Relaxed structures from a DFT study of the reaction RuO4* → RuO3* + O* on Al-terminated RuAl(100) precovered with 6.5 CH3 per nm²

They can include metastable forms and reference structures, such as a clean host or a free molecule. Learned potentials proposed many of the starting structures, and made any amorphous part.

A slab (Al48C7H21Ru36), relaxed in rev-vdW-DF2 with the first 48 atoms held:
112
Lattice="10.7907 0 0 -4.1503 9.9606 0 0 0 25" pbc="T T F"
Al 0 0 6
Al 4.15 0.83 6
Al 8.3 1.66 6
Al 1.66 2.49 6
Al 5.81 3.32 6
Al -0.83 4.15 6
Al 3.32 4.98 6
Al 7.471 5.81 6
Al 0.83 6.64 6
Al 4.98 7.471 6
Al -1.66 8.3 6
Al 2.49 9.131 6
Ru 2.075 0.415 7.496
Ru 6.225 1.245 7.496
Ru -0.415 2.075 7.496
Ru 3.735 2.905 7.496
Ru 7.886 3.735 7.496
Ru 1.245 4.565 7.496
Ru 5.395 5.395 7.496
Ru -1.245 6.225 7.496
Ru 2.905 7.056 7.496
Ru 7.055 7.886 7.496
Ru 0.415 8.716 7.496
Ru 4.565 9.546 7.496
Al 0 0 8.993
Al 4.15 0.83 8.993
Al 8.3 1.66 8.993
Al 1.66 2.49 8.993
Al 5.81 3.32 8.993
Al -0.83 4.15 8.993
Al 3.32 4.98 8.993
Al 7.471 5.81 8.993
Al 0.83 6.64 8.993
Al 4.98 7.471 8.993
Al -1.66 8.3 8.993
Al 2.49 9.131 8.993
Ru 2.075 0.415 10.489
Ru 6.225 1.245 10.489
Ru -0.415 2.075 10.489
Ru 3.735 2.905 10.489
Ru 7.886 3.735 10.489
Ru 1.245 4.565 10.489
Ru 5.395 5.395 10.489
Ru -1.245 6.225 10.489
Ru 2.905 7.056 10.489
Ru 7.055 7.886 10.489
Ru 0.415 8.716 10.489
Ru 4.565 9.546 10.489
Al 0.003 0.004 11.962
Al 4.157 0.822 12.003
Al 8.288 1.643 11.961
Al 1.652 2.489 11.98
Al 5.794 3.31 11.974
Al -0.817 4.179 11.965
Al 3.325 4.993 11.994
Al 7.475 5.803 11.958
Al 0.848 6.653 12.025
Al 4.965 7.466 11.995
Al -1.638 8.326 11.996
Al 2.471 9.097 12.014
Ru 2.118 0.442 13.533
Ru 6.213 1.198 13.516
Ru -0.419 2.09 13.463
Ru 3.668 2.905 13.522
Ru 7.888 3.725 13.491
Ru 1.3 4.562 13.532
Ru 5.375 5.414 13.507
Ru -1.229 6.286 13.513
Ru 7.074 7.889 13.46
Ru 4.536 9.499 13.518
Ru 2.913 7.035 13.59
Ru 0.404 8.718 13.596
Al 0.002 0 14.708
Al 8.303 1.63 14.749
Al 5.78 3.309 14.723
Al -0.808 4.185 14.726
Al 7.473 5.819 14.733
Al 4.172 0.872 15.093
Al 1.583 2.462 15.082
Al 3.357 4.974 15.106
Al 0.823 6.612 15.098
Al 5.036 7.472 15.072
Al -1.684 8.353 15.096
Al 2.479 9.083 15.108
C 4.398 1.358 17.023
C 1.076 2.28 17.023
C 0.532 6.229 17.043
C 5.545 7.541 17.012
H 0.369 1.435 17.136
C 3.557 4.895 17.095
C -1.85 8.445 17.084
C 2.582 9.075 17.102
H 3.946 2.341 17.21
H -0.545 6.091 17.233
H 6.377 6.842 17.215
H 5.47 1.442 17.261
H 1.042 5.3 17.329
H 5.916 8.544 17.29
H 0.537 3.173 17.387
H 4.606 4.7 17.381
H -2.466 9.306 17.395
H -2.312 7.544 17.518
H 2.969 8.115 17.465
H 3.256 9.862 17.486
H 2.938 4.112 17.556
H 3.265 5.845 17.563
H -0.866 8.562 17.56
H 1.6 9.226 17.567
H 3.958 0.654 17.745
H 1.905 2.091 17.72
H 0.88 7.015 17.73
H 4.748 7.287 17.721
